Relaxed structures from a DFT study of a neutral O atom on N's site in clean GaN(10-10), strained by −3.0% in its plane

They can include metastable forms and reference structures, such as a clean host or a free molecule. Learned potentials proposed many of the starting structures, and made any amorphous part.

A slab (Ga80H16N79O, net moment 1 μB), relaxed in r2SCAN+rVV10 with the first 48 atoms held:
176
Lattice="12.3264 0 0 0 10.0378 0 0 0 27.5" pbc="T T F"
H 0 4.526 6
H 3.082 4.526 6
H 6.163 4.526 6
H 9.245 4.526 6
H 0 9.545 6
H 3.082 9.545 6
H 6.163 9.545 6
H 9.245 9.545 6
H 0 2.208 6.532
H 3.082 2.208 6.532
H 6.163 2.208 6.532
H 9.245 2.208 6.532
H 0 7.226 6.532
H 3.082 7.226 6.532
H 6.163 7.226 6.532
H 9.245 7.226 6.532
Ga 0 0 7.491
Ga 3.082 0 7.491
Ga 6.163 0 7.491
Ga 9.245 0 7.491
N 0 1.891 7.491
N 3.082 1.891 7.491
N 6.163 1.891 7.491
N 9.245 1.891 7.491
Ga 0 5.019 7.491
Ga 3.082 5.019 7.491
Ga 6.163 5.019 7.491
Ga 9.245 5.019 7.491
N 0 6.91 7.491
N 3.082 6.91 7.491
N 6.163 6.91 7.491
N 9.245 6.91 7.491
Ga 1.541 2.509 8.427
Ga 4.622 2.509 8.427
Ga 7.704 2.509 8.427
Ga 10.786 2.509 8.427
N 1.541 4.4 8.427
N 4.622 4.4 8.427
N 7.704 4.4 8.427
N 10.786 4.4 8.427
Ga 1.541 7.528 8.427
Ga 4.622 7.528 8.427
Ga 7.704 7.528 8.427
Ga 10.786 7.528 8.427
N 1.541 9.419 8.427
N 4.622 9.419 8.427
N 7.704 9.419 8.427
N 10.786 9.419 8.427
N 1.539 1.882 10.243
N 4.622 1.882 10.243
N 7.706 1.882 10.243
N 10.786 1.882 10.245
N 1.539 6.901 10.243
N 4.622 6.901 10.243
N 7.705 6.901 10.243
N 10.786 6.901 10.244
Ga 1.539 4.979 10.265
Ga 4.622 4.979 10.264
Ga 7.706 4.979 10.265
Ga 10.786 4.979 10.265
Ga 1.54 9.998 10.266
Ga 4.622 9.998 10.265
Ga 7.705 9.998 10.266
Ga 10.786 9.998 10.266
Ga 0 2.476 11.228
Ga 3.081 2.476 11.223
Ga 6.164 2.476 11.223
Ga 9.245 2.476 11.228
N 3.08 4.392 11.244
N 6.164 4.392 11.244
Ga -0.001 7.496 11.225
Ga 3.081 7.496 11.222
Ga 6.164 7.496 11.222
Ga 9.246 7.496 11.225
N 3.081 9.411 11.248
N 6.164 9.411 11.248
N -0.001 4.392 11.25
N 9.246 4.392 11.25
N 0 9.411 11.251
N 9.245 9.411 11.251
N 0 1.881 13.063
N 3.08 1.881 13.055
N 6.165 1.881 13.055
N 9.245 1.881 13.063
Ga 3.078 4.983 13.077
Ga 6.167 4.983 13.077
Ga 9.248 4.982 13.085
Ga 12.323 4.982 13.085
N -0.001 6.899 13.059
N 3.079 6.9 13.055
N 6.165 6.9 13.055
N 9.246 6.899 13.059
Ga -0.001 10.002 13.087
Ga 3.08 10.003 13.083
Ga 6.165 10.003 13.083
Ga 9.246 10.002 13.087
Ga 1.544 2.476 14.033
Ga 4.622 2.477 14.022
Ga 7.701 2.476 14.033
Ga 10.786 2.479 14.033
N 4.622 4.391 14.042
Ga 1.54 7.5 14.025
Ga 4.622 7.501 14.017
Ga 7.705 7.5 14.025
Ga 10.786 7.498 14.029
N 1.54 4.391 14.054
N 7.705 4.391 14.054
N 10.786 4.393 14.068
N 1.541 9.413 14.06
N 4.622 9.412 14.054
N 7.704 9.413 14.06
N 10.786 9.411 14.063
N 1.55 1.882 15.873
N 4.622 1.875 15.853
N 7.695 1.882 15.873
N 10.786 1.88 15.875
Ga 1.533 4.974 15.897
Ga 4.622 4.981 15.877
Ga 7.712 4.974 15.897
Ga 10.786 4.974 15.92
N 1.54 6.895 15.864
N 4.622 6.9 15.856
N 7.705 6.895 15.864
N 10.786 6.895 15.869
Ga 1.541 10.001 15.91
Ga 4.622 9.997 15.904
Ga 7.704 10.001 15.91
Ga 10.786 9.997 15.913
Ga 0.007 2.491 16.81
Ga 3.105 2.481 16.83
Ga 6.14 2.481 16.83
Ga 9.238 2.491 16.81
N 3.088 4.394 16.843
N 6.157 4.394 16.843
Ga 0.001 7.513 16.805
Ga 3.082 7.519 16.793
Ga 6.162 7.519 16.793
Ga 9.244 7.513 16.805
N 0.005 4.399 16.887
N 9.24 4.399 16.887
N 0.001 9.418 16.879
N 3.082 9.421 16.876
N 6.163 9.421 16.876
N 9.244 9.418 16.879
N 0.005 1.864 18.694
N 3.118 1.895 18.689
N 6.127 1.895 18.689
N 9.24 1.864 18.694
Ga 3.049 4.955 18.707
Ga 6.196 4.955 18.707
N 0.005 6.876 18.686
N 3.091 6.858 18.676
N 6.154 6.858 18.676
N 9.24 6.876 18.686
Ga 0.008 4.968 18.814
Ga 9.236 4.968 18.814
Ga 0.002 9.991 18.803
Ga 3.083 10.022 18.796
Ga 6.161 10.023 18.797
Ga 9.243 9.991 18.803
Ga 1.563 2.621 19.418
Ga 7.681 2.621 19.418
Ga 10.786 2.633 19.42
Ga 1.552 7.654 19.407
Ga 4.622 7.667 19.385
Ga 7.693 7.654 19.407
Ga 10.786 7.653 19.413
O 4.622 4.362 19.493
N 1.573 4.411 19.703
N 7.672 4.41 19.703
N 10.786 4.414 19.711
N 1.549 9.431 19.694
N 4.622 9.433 19.685
N 7.696 9.431 19.694
N 10.786 9.432 19.703
Ga 4.622 2.465 19.81

A slab (Ga80H16N79O, net moment 1 μB), relaxed in r2SCAN+rVV10 with the first 48 atoms held:
176
Lattice="12.3264 0 0 0 10.0378 0 0 0 27.5" pbc="T T F"
H 0 4.526 6
H 3.082 4.526 6
H 6.163 4.526 6
H 9.245 4.526 6
H 0 9.545 6
H 3.082 9.545 6
H 6.163 9.545 6
H 9.245 9.545 6
H 0 2.208 6.532
H 3.082 2.208 6.532
H 6.163 2.208 6.532
H 9.245 2.208 6.532
H 0 7.226 6.532
H 3.082 7.226 6.532
H 6.163 7.226 6.532
H 9.245 7.226 6.532
Ga 0 0 7.491
Ga 3.082 0 7.491
Ga 6.163 0 7.491
Ga 9.245 0 7.491
N 0 1.891 7.491
N 3.082 1.891 7.491
N 6.163 1.891 7.491
N 9.245 1.891 7.491
Ga 0 5.019 7.491
Ga 3.082 5.019 7.491
Ga 6.163 5.019 7.491
Ga 9.245 5.019 7.491
N 0 6.91 7.491
N 3.082 6.91 7.491
N 6.163 6.91 7.491
N 9.245 6.91 7.491
Ga 1.541 2.509 8.427
Ga 4.622 2.509 8.427
Ga 7.704 2.509 8.427
Ga 10.786 2.509 8.427
N 1.541 4.4 8.427
N 4.622 4.4 8.427
N 7.704 4.4 8.427
N 10.786 4.4 8.427
Ga 1.541 7.528 8.427
Ga 4.622 7.528 8.427
Ga 7.704 7.528 8.427
Ga 10.786 7.528 8.427
N 1.541 9.419 8.427
N 4.622 9.419 8.427
N 7.704 9.419 8.427
N 10.786 9.419 8.427
N 1.539 1.882 10.243
N 4.624 1.882 10.243
N 7.707 1.882 10.244
N 10.782 1.882 10.244
N 1.54 6.901 10.243
N 4.623 6.901 10.243
N 7.706 6.901 10.243
N 10.784 6.901 10.243
Ga 1.54 4.979 10.265
Ga 4.623 4.979 10.265
Ga 7.706 4.979 10.266
Ga 10.784 4.979 10.266
Ga 1.54 9.998 10.265
Ga 4.623 9.998 10.265
Ga 7.706 9.998 10.266
Ga 10.784 9.998 10.266
Ga 3.082 2.477 11.221
Ga 6.167 2.477 11.223
Ga 9.245 2.475 11.234
Ga 12.323 2.477 11.223
N -0.001 4.392 11.247
N 3.082 4.392 11.246
N 6.164 4.392 11.247
Ga 3.082 7.496 11.222
Ga 6.165 7.495 11.223
Ga 9.245 7.495 11.227
Ga 12.325 7.495 11.223
N 3.082 9.411 11.246
N 6.164 9.41 11.247
N 12.325 9.41 11.247
N 9.245 4.391 11.252
N 9.245 9.411 11.253
N 3.082 1.882 13.055
N 6.171 1.879 13.055
N 9.245 1.881 13.072
N 12.319 1.879 13.055
Ga 3.082 4.983 13.08
Ga 6.168 4.982 13.082
Ga 9.245 4.98 13.089
Ga 12.322 4.982 13.082
N 3.082 6.899 13.054
N 6.167 6.899 13.056
N 9.245 6.898 13.061
N 12.323 6.899 13.056
Ga 3.082 10.003 13.08
Ga 6.168 10 13.082
Ga 9.245 10.002 13.09
Ga 12.322 10 13.082
Ga 1.532 2.48 14.013
Ga 4.631 2.48 14.013
Ga 7.702 2.477 14.043
Ga 10.788 2.477 14.044
Ga 1.539 7.498 14.019
Ga 4.624 7.498 14.019
Ga 7.705 7.497 14.03
Ga 10.785 7.497 14.03
N 1.539 4.393 14.051
N 4.624 4.393 14.051
N 7.704 4.391 14.062
N 10.786 4.391 14.062
N 1.54 9.411 14.05
N 4.623 9.411 14.05
N 7.704 9.411 14.064
N 10.786 9.411 14.064
N 1.531 1.874 15.85
N 4.633 1.874 15.85
N 7.692 1.879 15.889
N 10.799 1.879 15.889
Ga 1.533 4.982 15.898
Ga 4.63 4.982 15.898
Ga 7.705 4.971 15.913
Ga 10.784 4.971 15.913
N 1.538 6.901 15.858
N 4.625 6.901 15.858
N 7.704 6.893 15.868
N 10.786 6.892 15.868
Ga 1.531 9.994 15.895
Ga 4.632 9.994 15.895
Ga 7.705 9.997 15.915
Ga 10.785 9.997 15.915
Ga 3.081 2.519 16.715
Ga 0.023 2.494 16.844
Ga 6.141 2.494 16.842
Ga 9.245 2.489 16.816
Ga -0.001 7.508 16.807
Ga 3.082 7.51 16.792
Ga 6.164 7.508 16.807
Ga 9.245 7.507 16.807
N 0.003 4.398 16.872
N 3.082 4.4 16.852
N 6.16 4.398 16.872
N 9.245 4.395 16.881
N 0.002 9.416 16.878
N 3.082 9.425 16.854
N 6.162 9.416 16.878
N 9.245 9.413 16.881
O 3.082 1.853 18.536
N 0.063 1.868 18.725
N 6.102 1.867 18.724
N 9.245 1.855 18.696
N 0.004 6.863 18.685
N 3.082 6.869 18.664
N 6.158 6.864 18.686
N 9.245 6.869 18.685
Ga 0.013 4.942 18.796
Ga 3.081 4.946 18.775
Ga 6.15 4.943 18.796
Ga 9.245 4.958 18.806
Ga 3.081 9.956 18.75
Ga 6.166 9.998 18.797
Ga 9.245 9.983 18.807
Ga 12.324 9.999 18.798
Ga 7.684 2.62 19.421
Ga 10.806 2.619 19.421
Ga 1.544 7.645 19.405
Ga 4.619 7.647 19.406
Ga 7.701 7.643 19.413
Ga 10.789 7.643 19.413
Ga 1.591 2.563 19.677
Ga 4.572 2.565 19.664
N 1.557 4.387 19.669
N 4.606 4.387 19.67
N 7.698 4.402 19.698
N 10.791 4.402 19.698
N 1.553 9.437 19.673
N 4.61 9.438 19.673
N 7.699 9.423 19.701
N 10.79 9.423 19.701

A slab (Ga80H16N79O, net moment 1 μB), relaxed in r2SCAN+rVV10 with the first 48 atoms held:
176
Lattice="12.3264 0 0 0 10.0378 0 0 0 27.5" pbc="T T F"
H 0 4.526 6
H 3.082 4.526 6
H 6.163 4.526 6
H 9.245 4.526 6
H 0 9.545 6
H 3.082 9.545 6
H 6.163 9.545 6
H 9.245 9.545 6
H 0 2.208 6.532
H 3.082 2.208 6.532
H 6.163 2.208 6.532
H 9.245 2.208 6.532
H 0 7.226 6.532
H 3.082 7.226 6.532
H 6.163 7.226 6.532
H 9.245 7.226 6.532
Ga 0 0 7.491
Ga 3.082 0 7.491
Ga 6.163 0 7.491
Ga 9.245 0 7.491
N 0 1.891 7.491
N 3.082 1.891 7.491
N 6.163 1.891 7.491
N 9.245 1.891 7.491
Ga 0 5.019 7.491
Ga 3.082 5.019 7.491
Ga 6.163 5.019 7.491
Ga 9.245 5.019 7.491
N 0 6.91 7.491
N 3.082 6.91 7.491
N 6.163 6.91 7.491
N 9.245 6.91 7.491
Ga 1.541 2.509 8.427
Ga 4.622 2.509 8.427
Ga 7.704 2.509 8.427
Ga 10.786 2.509 8.427
N 1.541 4.4 8.427
N 4.622 4.4 8.427
N 7.704 4.4 8.427
N 10.786 4.4 8.427
Ga 1.541 7.528 8.427
Ga 4.622 7.528 8.427
Ga 7.704 7.528 8.427
Ga 10.786 7.528 8.427
N 1.541 9.419 8.427
N 4.622 9.419 8.427
N 7.704 9.419 8.427
N 10.786 9.419 8.427
N 1.54 1.882 10.243
N 4.623 1.882 10.244
N 7.707 1.882 10.244
N 10.785 1.882 10.244
N 1.54 6.901 10.243
N 4.623 6.901 10.243
N 7.705 6.901 10.243
N 10.785 6.901 10.243
Ga 1.54 4.979 10.265
Ga 4.623 4.979 10.265
Ga 7.705 4.979 10.265
Ga 10.785 4.979 10.266
Ga 1.54 9.998 10.265
Ga 4.623 9.998 10.265
Ga 7.705 9.998 10.266
Ga 10.785 9.998 10.266
Ga 3.081 2.477 11.222
Ga 6.165 2.477 11.222
Ga 9.247 2.476 11.229
Ga 12.325 2.477 11.224
N -0.001 4.392 11.248
N 3.082 4.392 11.247
N 6.164 4.392 11.248
N 9.244 4.391 11.25
Ga -0.001 7.495 11.224
Ga 3.081 7.496 11.222
Ga 6.164 7.495 11.223
Ga 9.245 7.495 11.226
N -0.001 9.41 11.248
N 3.081 9.411 11.247
N 6.164 9.411 11.247
N 9.245 9.411 11.251
N 3.08 1.882 13.057
N 6.168 1.88 13.056
N 9.249 1.881 13.065
N 12.323 1.879 13.057
Ga 3.081 4.983 13.081
Ga 6.165 4.983 13.082
Ga 9.245 4.981 13.086
Ga 12.323 4.982 13.084
N 3.081 6.899 13.056
N 6.164 6.9 13.056
N 9.244 6.898 13.059
N 12.324 6.899 13.057
Ga 3.08 10.003 13.082
Ga 6.166 10.001 13.082
Ga 9.247 10.002 13.087
Ga 12.323 10 13.084
Ga 1.534 2.48 14.021
Ga 4.626 2.48 14.015
Ga 7.707 2.478 14.03
Ga 10.791 2.477 14.043
Ga 1.539 7.497 14.023
Ga 4.622 7.498 14.02
Ga 7.704 7.497 14.027
Ga 10.785 7.498 14.029
N 1.541 4.393 14.055
N 4.623 4.393 14.055
N 7.703 4.392 14.06
N 10.784 4.391 14.059
N 1.54 9.41 14.055
N 4.622 9.412 14.053
N 7.704 9.411 14.059
N 10.786 9.412 14.063
N 1.533 1.872 15.86
N 4.626 1.877 15.858
N 7.705 1.877 15.871
N 10.805 1.881 15.885
Ga 1.533 4.981 15.904
Ga 4.624 4.982 15.901
Ga 7.706 4.974 15.91
Ga 10.785 4.971 15.91
N 1.54 6.901 15.863
N 4.621 6.901 15.861
N 7.702 6.894 15.867
N 10.784 6.893 15.864
Ga 1.528 9.992 15.901
Ga 4.627 9.996 15.898
Ga 7.709 9.994 15.908
Ga 10.788 9.999 15.916
Ga 3.071 2.514 16.739
Ga 6.161 2.498 16.802
Ga 9.253 2.49 16.808
Ga 3.08 7.514 16.8
Ga 6.162 7.506 16.804
Ga 9.245 7.508 16.804
Ga 12.322 7.511 16.807
Ga 0.026 2.492 16.86
N 0 4.397 16.866
N 3.082 4.396 16.863
N 6.159 4.402 16.876
N 9.242 4.395 16.877
N 0 9.417 16.883
N 3.081 9.431 16.865
N 6.163 9.413 16.869
N 9.245 9.414 16.878
O 3.104 1.86 18.588
N 0.063 1.876 18.724
N 6.147 1.853 18.681
N 9.246 1.854 18.686
N 3.091 6.867 18.669
N 6.149 6.876 18.693
N 9.241 6.872 18.682
N 12.318 6.859 18.674
Ga 0.007 4.938 18.787
Ga 3.056 4.943 18.786
Ga 6.149 4.962 18.799
Ga 9.244 4.962 18.802
Ga 0.001 10.01 18.811
Ga 3.064 9.963 18.77
Ga 6.173 9.985 18.781
Ga 9.248 9.983 18.803
Ga 7.704 2.629 19.413
Ga 10.808 2.617 19.413
Ga 1.535 7.621 19.402
Ga 7.703 7.645 19.415
Ga 10.789 7.645 19.411
Ga 4.611 7.671 19.41
Ga 4.62 2.602 19.458
N 1.54 4.405 19.675
N 4.599 4.381 19.684
N 7.692 4.409 19.698
N 10.783 4.399 19.694
N 1.546 9.408 19.676
N 7.7 9.426 19.699
N 10.788 9.424 19.703
N 4.613 9.464 19.676
Ga 1.511 2.569 19.877

A slab (Ga80H16N79O, net moment 1 μB), relaxed in r2SCAN+rVV10 with the first 48 atoms held:
176
Lattice="12.3264 0 0 0 10.0378 0 0 0 27.5" pbc="T T F"
H 0 4.526 6
H 3.082 4.526 6
H 6.163 4.526 6
H 9.245 4.526 6
H 0 9.545 6
H 3.082 9.545 6
H 6.163 9.545 6
H 9.245 9.545 6
H 0 2.208 6.532
H 3.082 2.208 6.532
H 6.163 2.208 6.532
H 9.245 2.208 6.532
H 0 7.226 6.532
H 3.082 7.226 6.532
H 6.163 7.226 6.532
H 9.245 7.226 6.532
Ga 0 0 7.491
Ga 3.082 0 7.491
Ga 6.163 0 7.491
Ga 9.245 0 7.491
N 0 1.891 7.491
N 3.082 1.891 7.491
N 6.163 1.891 7.491
N 9.245 1.891 7.491
Ga 0 5.019 7.491
Ga 3.082 5.019 7.491
Ga 6.163 5.019 7.491
Ga 9.245 5.019 7.491
N 0 6.91 7.491
N 3.082 6.91 7.491
N 6.163 6.91 7.491
N 9.245 6.91 7.491
Ga 1.541 2.509 8.427
Ga 4.622 2.509 8.427
Ga 7.704 2.509 8.427
Ga 10.786 2.509 8.427
N 1.541 4.4 8.427
N 4.622 4.4 8.427
N 7.704 4.4 8.427
N 10.786 4.4 8.427
Ga 1.541 7.528 8.427
Ga 4.622 7.528 8.427
Ga 7.704 7.528 8.427
Ga 10.786 7.528 8.427
N 1.541 9.419 8.427
N 4.622 9.419 8.427
N 7.704 9.419 8.427
N 10.786 9.419 8.427
N 1.54 1.882 10.243
N 4.623 1.882 10.243
N 7.705 1.882 10.244
N 10.785 1.882 10.243
N 1.541 6.901 10.243
N 4.623 6.901 10.243
N 7.704 6.901 10.244
N 10.786 6.901 10.244
Ga 1.54 4.98 10.263
Ga 4.624 4.98 10.263
Ga 7.706 4.979 10.265
Ga 10.784 4.979 10.266
Ga 1.54 9.998 10.266
Ga 4.623 9.998 10.266
Ga 7.705 9.998 10.266
Ga 10.785 9.998 10.266
Ga 3.081 2.475 11.222
Ga 6.164 2.475 11.226
Ga 9.246 2.476 11.229
Ga 12.325 2.475 11.225
N 0 4.391 11.246
N 3.082 4.391 11.243
N 6.163 4.391 11.247
Ga 0 7.496 11.225
Ga 3.082 7.498 11.221
Ga 6.164 7.497 11.225
Ga 9.245 7.496 11.226
N 0 9.411 11.249
N 3.082 9.412 11.249
N 9.244 4.392 11.251
N 6.163 9.412 11.25
N 9.245 9.411 11.25
N -0.001 1.88 13.057
N 3.081 1.88 13.054
N 6.163 1.881 13.061
N 9.247 1.882 13.062
Ga 3.081 4.987 13.071
Ga 6.168 4.983 13.077
Ga 9.245 4.981 13.088
Ga 12.321 4.982 13.078
N 0.002 6.899 13.059
N 3.083 6.902 13.056
N 6.161 6.9 13.06
N 9.244 6.898 13.058
Ga 3.081 10.001 13.085
Ga 6.165 10.002 13.087
Ga 9.246 10.002 13.088
Ga 12.324 10.001 13.087
Ga 1.539 2.472 14.024
Ga 4.619 2.473 14.026
Ga 7.706 2.477 14.032
Ga 10.789 2.476 14.04
N 1.547 4.389 14.045
N 4.618 4.389 14.047
Ga 1.543 7.501 14.025
Ga 4.621 7.504 14.025
Ga 7.705 7.498 14.028
Ga 10.785 7.498 14.028
N 7.7 4.393 14.062
N 10.788 4.391 14.058
N 1.541 9.413 14.061
N 4.622 9.416 14.063
N 7.704 9.411 14.06
N 10.786 9.411 14.061
N 1.541 1.889 15.86
N 4.609 1.899 15.872
N 7.704 1.88 15.87
N 10.799 1.881 15.875
Ga 1.497 4.981 15.868
Ga 4.662 4.983 15.867
Ga 7.705 4.974 15.913
Ga 10.787 4.968 15.912
N 1.552 6.883 15.867
N 4.614 6.884 15.867
N 7.7 6.894 15.865
N 10.788 6.89 15.861
Ga 1.538 9.998 15.914
Ga 4.618 10.005 15.914
Ga 7.708 9.997 15.911
Ga 10.79 10 15.916
Ga 3.057 2.439 16.847
Ga 6.163 2.486 16.813
Ga 9.255 2.485 16.815
O 3.083 4.372 16.767
Ga 3.082 7.511 16.815
Ga 6.162 7.516 16.805
Ga 9.247 7.512 16.802
Ga 12.325 7.514 16.805
Ga 0.018 2.477 16.861
N 0.017 4.389 16.866
N 6.143 4.397 16.88
N 9.243 4.394 16.873
N 0.003 9.417 16.878
N 3.081 9.416 16.88
N 6.16 9.421 16.872
N 9.246 9.418 16.876
N 0.034 1.876 18.701
N 3.043 1.903 18.68
N 6.167 1.87 18.685
N 9.25 1.862 18.692
N 3.098 6.858 18.686
N 6.157 6.887 18.681
N 9.244 6.878 18.673
N 12.322 6.861 18.661
Ga 0.013 4.945 18.79
Ga 6.166 4.981 18.802
Ga 9.253 4.971 18.799
Ga 0.004 10.017 18.822
Ga 3.066 10.032 18.814
Ga 6.17 10.002 18.798
Ga 9.252 9.993 18.808
Ga 3.07 5.008 19.104
Ga 4.599 2.601 19.421
Ga 7.712 2.642 19.42
Ga 10.815 2.624 19.427
Ga 1.53 7.639 19.395
Ga 10.793 7.646 19.406
Ga 4.625 7.691 19.405
Ga 7.709 7.655 19.411
N 1.505 4.387 19.71
N 4.664 4.384 19.733
N 7.706 4.423 19.694
N 10.787 4.411 19.687
N 1.543 9.406 19.689
N 7.704 9.433 19.7
N 10.789 9.422 19.703
N 4.619 9.463 19.696
Ga 1.53 2.513 19.85

A slab (Ga80H16N79O, net moment 1 μB), relaxed in r2SCAN+rVV10 with the first 48 atoms held:
176
Lattice="12.3264 0 0 0 10.0378 0 0 0 27.5" pbc="T T F"
H 0 4.526 6
H 3.082 4.526 6
H 6.163 4.526 6
H 9.245 4.526 6
H 0 9.545 6
H 3.082 9.545 6
H 6.163 9.545 6
H 9.245 9.545 6
H 0 2.208 6.532
H 3.082 2.208 6.532
H 6.163 2.208 6.532
H 9.245 2.208 6.532
H 0 7.226 6.532
H 3.082 7.226 6.532
H 6.163 7.226 6.532
H 9.245 7.226 6.532
Ga 0 0 7.491
Ga 3.082 0 7.491
Ga 6.163 0 7.491
Ga 9.245 0 7.491
N 0 1.891 7.491
N 3.082 1.891 7.491
N 6.163 1.891 7.491
N 9.245 1.891 7.491
Ga 0 5.019 7.491
Ga 3.082 5.019 7.491
Ga 6.163 5.019 7.491
Ga 9.245 5.019 7.491
N 0 6.91 7.491
N 3.082 6.91 7.491
N 6.163 6.91 7.491
N 9.245 6.91 7.491
Ga 1.541 2.509 8.427
Ga 4.622 2.509 8.427
Ga 7.704 2.509 8.427
Ga 10.786 2.509 8.427
N 1.541 4.4 8.427
N 4.622 4.4 8.427
N 7.704 4.4 8.427
N 10.786 4.4 8.427
Ga 1.541 7.528 8.427
Ga 4.622 7.528 8.427
Ga 7.704 7.528 8.427
Ga 10.786 7.528 8.427
N 1.541 9.419 8.427
N 4.622 9.419 8.427
N 7.704 9.419 8.427
N 10.786 9.419 8.427
N 1.54 1.881 10.245
N 4.622 1.883 10.246
N 7.705 1.881 10.245
N 10.786 1.881 10.244
N 1.541 6.901 10.243
N 4.622 6.901 10.242
N 7.704 6.901 10.243
N 10.786 6.901 10.242
Ga 1.539 4.979 10.266
Ga 4.622 4.98 10.265
Ga 7.706 4.979 10.266
Ga 10.786 4.979 10.265
Ga 1.539 9.997 10.266
Ga 4.622 9.998 10.265
Ga 7.706 9.997 10.266
Ga 10.786 9.998 10.266
Ga 3.078 2.478 11.22
Ga 6.167 2.478 11.22
Ga 9.247 2.476 11.229
Ga 12.324 2.476 11.228
N 0 4.391 11.246
N 3.082 4.392 11.249
N 6.163 4.392 11.249
N 9.245 4.391 11.246
Ga -0.001 7.495 11.225
Ga 3.081 7.495 11.223
Ga 6.164 7.495 11.222
Ga 9.246 7.495 11.225
N 0 9.411 11.249
N 3.082 9.412 11.248
N 6.163 9.412 11.248
N 9.245 9.411 11.249
N 0.002 1.878 13.061
N 3.078 1.876 13.064
N 6.167 1.876 13.064
N 9.243 1.878 13.061
Ga 3.076 4.988 13.084
Ga 6.169 4.988 13.084
Ga 9.248 4.982 13.083
Ga 12.323 4.982 13.083
N -0.001 6.898 13.054
N 3.084 6.904 13.056
N 6.16 6.904 13.056
N 9.245 6.898 13.054
Ga 3.071 9.996 13.083
Ga 6.174 9.996 13.083
Ga 9.247 9.999 13.088
Ga 12.324 9.999 13.087
Ga 1.536 2.483 14.037
Ga 4.623 2.497 13.961
Ga 7.709 2.483 14.037
Ga 10.786 2.475 14.034
Ga 1.537 7.494 14.029
Ga 4.622 7.502 14.026
Ga 7.708 7.494 14.029
Ga 10.786 7.494 14.03
N 1.54 4.394 14.05
N 4.623 4.384 14.059
N 7.705 4.394 14.05
N 10.786 4.388 14.055
N 1.54 9.409 14.058
N 4.622 9.433 14.06
N 7.705 9.409 14.058
N 10.786 9.408 14.059
N 1.57 1.874 15.866
O 4.622 1.869 15.854
N 7.675 1.874 15.866
N 10.786 1.871 15.87
Ga 1.542 4.971 15.907
Ga 4.623 4.984 15.91
Ga 7.703 4.97 15.907
Ga 10.786 4.967 15.911
N 1.542 6.892 15.859
N 4.623 6.905 15.857
N 7.703 6.892 15.859
N 10.786 6.888 15.861
Ga 4.622 9.92 15.918
Ga 1.538 9.991 15.914
Ga 7.706 9.992 15.914
Ga 10.786 9.988 15.915
Ga 0.008 2.482 16.817
Ga 9.238 2.482 16.817
N 3.091 4.377 16.846
N 6.154 4.377 16.847
Ga -0.001 7.502 16.807
Ga 3.075 7.512 16.81
Ga 6.17 7.512 16.81
Ga 9.246 7.502 16.807
Ga 3.053 2.493 16.896
Ga 6.191 2.492 16.898
N 0.003 4.388 16.866
N 9.242 4.388 16.866
N 0.002 9.41 16.874
N 3.083 9.432 16.878
N 6.162 9.432 16.878
N 9.243 9.41 16.874
N 3.064 6.849 18.649
N 6.181 6.849 18.649
N 0.009 1.852 18.687
N 3.132 1.864 18.698
N 6.113 1.864 18.7
N 9.236 1.852 18.688
N -0.001 6.867 18.675
N 9.246 6.867 18.675
Ga 3.099 4.932 18.801
Ga 6.146 4.932 18.801
Ga 0.006 4.956 18.801
Ga 9.24 4.957 18.8
Ga 0.004 9.983 18.808
Ga 3.101 10.003 18.849
Ga 9.241 9.983 18.808
Ga 6.145 10.003 18.85
Ga 1.573 2.604 19.442
Ga 7.673 2.605 19.441
Ga 10.786 2.623 19.416
Ga 1.547 7.638 19.408
Ga 4.622 7.575 19.403
Ga 7.698 7.638 19.408
Ga 10.786 7.64 19.412
N 1.542 4.392 19.685
N 4.623 4.426 19.687
N 7.704 4.393 19.685
N 10.786 4.404 19.692
N 4.622 9.349 19.696
N 1.542 9.416 19.7
N 7.703 9.415 19.701
N 10.786 9.42 19.697
Ga 4.621 2.562 19.86
